Relaxed crystal structures

NbOI3 (P-421m), relaxed in r2SCAN+rVV10:
{"group": "P-42_1m", "cell": {"a": 12.615, "c": 3.926}, "sites": [["Nb", "4e", 0.124, 0.624, 0.2058], ["O", "4e", 0.1177, 0.6177, 0.7473], ["I", "4e", 0.3939, 0.8939, 0.7384], ["I", "8f", 0.1054, 0.834, 0.2539]]}

WOBr3 (P42/mnm), relaxed in r2SCAN+rVV10:
{"group": "P4_2/mnm", "cell": {"a": 11.451, "c": 3.751}, "sites": [["W", "4f", 0.0935, 0.0935, 0], ["O", "4g", 0.5875, 0.4125, 0], ["Br", "4g", 0.1267, 0.8733, 0], ["Br", "8i", 0.1005, 0.3104, 0]]}
